Relaxed structures from a DFT study of AlAs (F-43m); in shear on (111) along [1-10]

They can include metastable forms, forms that only their symmetry keeps from distorting, and reference structures, such as a clean host or a free molecule. Many lattices were held, and may come from another functional.

The crystal (1 Al and 1 As atoms), relaxed in r2SCAN with its shear strain held at 1.4% and its other strains free:
2
Lattice="-1.9645 -1.1594 3.2767 2.0477 -1.1594 3.2767 0.0544 2.3161 3.2767" pbc="T T T"
As 0.036 -0.001 2.457
Al 2.046 -1.159 3.277

The crystal (1 Al and 1 As atoms), relaxed in r2SCAN with its shear strain held at 3.5% and its other strains free:
2
Lattice="-1.901 -1.1661 3.2769 2.1086 -1.1661 3.2769 0.1365 2.3106 3.2769" pbc="T T T"
As 0.091 -0.005 2.457
Al 2.104 -1.166 3.277

The crystal (1 Al and 1 As atoms), relaxed in r2SCAN with its shear strain held at 7% and its other strains free:
2
Lattice="-1.7925 -1.186 3.278 2.2071 -1.186 3.278 0.2735 2.2947 3.278" pbc="T T T"
As 0.182 -0.019 2.456
Al 2.197 -1.186 3.28

The crystal (1 Al and 1 As atoms), relaxed in r2SCAN with its shear strain held at 10.5% and its other strains free:
2
Lattice="-1.6818 -1.218 3.2797 2.3021 -1.218 3.2797 0.4118 2.2681 3.2797" pbc="T T T"
As 0.273 -0.041 2.455
Al 2.287 -1.218 3.285

The crystal (1 Al and 1 As atoms), relaxed in r2SCAN with its shear strain held at 14% and its other strains free:
2
Lattice="-1.5694 -1.2635 3.2797 2.3941 -1.2635 3.2797 0.5515 2.2308 3.2797" pbc="T T T"
As 0.363 -0.073 2.451
Al 2.375 -1.264 3.288

The crystal (1 Al and 1 As atoms), relaxed in r2SCAN with its shear strain held at 17.5% and its other strains free:
2
Lattice="-1.4555 -1.3173 3.2786 2.4837 -1.3173 3.2786 0.692 2.1858 3.2786" pbc="T T T"
As 0.454 -0.111 2.446
Al 2.46 -1.318 3.292

The crystal (1 Al and 1 As atoms), relaxed in r2SCAN with its shear strain held at 21% and its other strains free:
2
Lattice="-1.3404 -1.3806 3.2757 2.5709 -1.3806 3.2757 0.8337 2.1323 3.2757" pbc="T T T"
As 0.544 -0.156 2.438
Al 2.543 -1.382 3.294

The crystal (1 Al and 1 As atoms), relaxed in r2SCAN with its shear strain held at 24.5% and its other strains free:
2
Lattice="-1.2258 -1.4448 3.2689 2.6589 -1.4448 3.2689 0.9751 2.0767 3.2689" pbc="T T T"
As 0.635 -0.202 2.427
Al 2.626 -1.446 3.293

The crystal (1 Al and 1 As atoms), relaxed in r2SCAN with its shear strain held at 28% and its other strains free:
2
Lattice="-1.1082 -1.5114 3.2595 2.7476 -1.5114 3.2595 1.1129 2.0177 3.2595" pbc="T T T"
As 0.726 -0.25 2.414
Al 2.71 -1.513 3.291

The crystal (1 Al and 1 As atoms), relaxed in r2SCAN with its shear strain held at 31.5% and its other strains free:
2
Lattice="-0.9869 -1.5742 3.2483 2.8399 -1.5742 3.2483 1.2434 1.9603 3.2483" pbc="T T T"
As 0.82 -0.296 2.396
Al 2.794 -1.576 3.289

The crystal (1 Al and 1 As atoms), relaxed in r2SCAN with its shear strain held at 38.5% and its other strains free:
2
Lattice="-0.7289 -1.6919 3.2178 3.0336 -1.6919 3.2178 1.4798 1.8482 3.2178" pbc="T T T"
As 1.016 -0.383 2.345
Al 2.963 -1.693 3.287

The crystal (1 Al and 1 As atoms), relaxed in r2SCAN with its shear strain held at 35% and its other strains free:
2
Lattice="-0.8609 -1.6367 3.2343 2.9344 -1.6367 3.2343 1.3669 1.9015 3.2343" pbc="T T T"
As 0.916 -0.342 2.373
Al 2.878 -1.638 3.287

The crystal (1 Al and 1 As atoms), relaxed in PBEsol with its shear strain held at 1.4% and its other strains free:
2
Lattice="-1.9644 -1.1603 3.2767 2.0472 -1.1603 3.2767 0.0548 2.3153 3.2767" pbc="T T T"
As 0.036 -0.001 2.457
Al 2.045 -1.16 3.277

The crystal (1 Al and 1 As atoms), relaxed in PBEsol with its shear strain held at 3.5% and its other strains free:
2
Lattice="-1.9011 -1.1667 3.2766 2.1082 -1.1667 3.2766 0.1369 2.31 3.2766" pbc="T T T"
As 0.091 -0.006 2.457
Al 2.103 -1.167 3.277

The crystal (1 Al and 1 As atoms), relaxed in PBEsol with its shear strain held at 7% and its other strains free:
2
Lattice="-1.7922 -1.1877 3.2778 2.2059 -1.1877 3.2778 0.2744 2.2934 3.2778" pbc="T T T"
As 0.183 -0.02 2.456
Al 2.195 -1.188 3.28

The crystal (1 Al and 1 As atoms), relaxed in PBEsol with its shear strain held at 10.5% and its other strains free:
2
Lattice="-1.6812 -1.2233 3.2794 2.3001 -1.2233 3.2794 0.4132 2.2638 3.2794" pbc="T T T"
As 0.274 -0.045 2.454
Al 2.285 -1.224 3.285

The crystal (1 Al and 1 As atoms), relaxed in PBEsol with its shear strain held at 14% and its other strains free:
2
Lattice="-1.5687 -1.2707 3.279 2.391 -1.2707 3.279 0.5538 2.2247 3.279" pbc="T T T"
As 0.364 -0.079 2.45
Al 2.371 -1.271 3.288

The crystal (1 Al and 1 As atoms), relaxed in PBEsol with its shear strain held at 17.5% and its other strains free:
2
Lattice="-1.4552 -1.3285 3.2762 2.4792 -1.3285 3.2762 0.6962 2.1763 3.2762" pbc="T T T"
As 0.455 -0.12 2.443
Al 2.454 -1.329 3.29

The crystal (1 Al and 1 As atoms), relaxed in PBEsol with its shear strain held at 21% and its other strains free:
2
Lattice="-1.3404 -1.3925 3.2713 2.566 -1.3925 3.2713 0.8386 2.1214 3.2713" pbc="T T T"
As 0.546 -0.165 2.434
Al 2.536 -1.393 3.291

The crystal (1 Al and 1 As atoms), relaxed in PBEsol with its shear strain held at 24.5% and its other strains free:
2
Lattice="-1.2238 -1.4628 3.2622 2.6528 -1.4628 3.2622 0.9793 2.0594 3.2622" pbc="T T T"
As 0.638 -0.216 2.42
Al 2.617 -1.463 3.289

The crystal (1 Al and 1 As atoms), relaxed in PBEsol with its shear strain held at 31.5% and its other strains free:
2
Lattice="-0.9825 -1.6084 3.2326 2.8317 -1.6084 3.2326 1.2472 1.9237 3.2326" pbc="T T T"
As 0.827 -0.326 2.376
Al 2.779 -1.606 3.281

The crystal (1 Al and 1 As atoms), relaxed in PBEsol with its shear strain held at 35% and its other strains free:
2
Lattice="-0.8549 -1.6783 3.2126 2.9262 -1.6783 3.2126 1.3691 1.8554 3.2126" pbc="T T T"
As 0.926 -0.379 2.346
Al 2.86 -1.674 3.276

The crystal (1 Al and 1 As atoms), relaxed in PBEsol with its shear strain held at 28% and its other strains free:
2
Lattice="-1.1046 -1.5346 3.2495 2.7411 -1.5346 3.2495 1.1158 1.9933 3.2495" pbc="T T T"
As 0.732 -0.27 2.401
Al 2.698 -1.534 3.286

The crystal (1 Al and 1 As atoms), relaxed in RPBE with its shear strain held at 1.4% and its other strains free:
2
Lattice="-1.997 -1.1778 3.3302 2.0826 -1.1778 3.3302 0.0542 2.3545 3.3302" pbc="T T T"
As 0.037 0 2.498
Al 2.08 -1.178 3.33

The crystal (1 Al and 1 As atoms), relaxed in RPBE with its shear strain held at 3.5% and its other strains free:
2
Lattice="-1.9318 -1.1842 3.3311 2.144 -1.1842 3.3311 0.1375 2.3497 3.3311" pbc="T T T"
As 0.092 -0.005 2.498
Al 2.139 -1.184 3.332

The crystal (1 Al and 1 As atoms), relaxed in RPBE with its shear strain held at 7% and its other strains free:
2
Lattice="-1.8213 -1.2039 3.3323 2.2448 -1.2039 3.3323 0.2759 2.3336 3.3323" pbc="T T T"
As 0.185 -0.018 2.497
Al 2.235 -1.204 3.335

The crystal (1 Al and 1 As atoms), relaxed in RPBE with its shear strain held at 10.5% and its other strains free:
2
Lattice="-1.708 -1.2351 3.3344 2.3428 -1.2351 3.3344 0.4144 2.3082 3.3344" pbc="T T T"
As 0.277 -0.04 2.496
Al 2.328 -1.236 3.339

The crystal (1 Al and 1 As atoms), relaxed in RPBE with its shear strain held at 14% and its other strains free:
2
Lattice="-1.593 -1.2772 3.3349 2.4374 -1.2772 3.3349 0.5544 2.2732 3.3349" pbc="T T T"
As 0.369 -0.069 2.493
Al 2.418 -1.278 3.343

The crystal (1 Al and 1 As atoms), relaxed in RPBE with its shear strain held at 17.5% and its other strains free:
2
Lattice="-1.4756 -1.3306 3.3356 2.5285 -1.3306 3.3356 0.6956 2.2279 3.3356" pbc="T T T"
As 0.461 -0.107 2.488
Al 2.505 -1.332 3.349

The crystal (1 Al and 1 As atoms), relaxed in RPBE with its shear strain held at 21% and its other strains free:
2
Lattice="-1.3589 -1.3885 3.3317 2.6195 -1.3885 3.3317 0.8376 2.1789 3.3317" pbc="T T T"
As 0.554 -0.148 2.48
Al 2.59 -1.39 3.35

The crystal (1 Al and 1 As atoms), relaxed in RPBE with its shear strain held at 24.5% and its other strains free:
2
Lattice="-1.2405 -1.4521 3.3262 2.7092 -1.4521 3.3262 0.9792 2.1239 3.3262" pbc="T T T"
As 0.646 -0.193 2.47
Al 2.675 -1.454 3.351

The crystal (1 Al and 1 As atoms), relaxed in RPBE with its shear strain held at 28% and its other strains free:
2
Lattice="-1.1192 -1.5192 3.3172 2.7994 -1.5192 3.3172 1.1174 2.0641 3.3172" pbc="T T T"
As 0.74 -0.242 2.456
Al 2.759 -1.521 3.349

The crystal (1 Al and 1 As atoms), relaxed in RPBE with its shear strain held at 35% and its other strains free:
2
Lattice="-0.8653 -1.6525 3.2873 2.987 -1.6525 3.2873 1.3754 1.94 3.2873" pbc="T T T"
As 0.936 -0.34 2.409
Al 2.926 -1.653 3.343

The crystal (1 Al and 1 As atoms), relaxed in RPBE with its shear strain held at 31.5% and its other strains free:
2
Lattice="-0.9944 -1.5881 3.304 2.8913 -1.5881 3.304 1.2505 2.0011 3.304" pbc="T T T"
As 0.837 -0.292 2.435
Al 2.841 -1.589 3.347
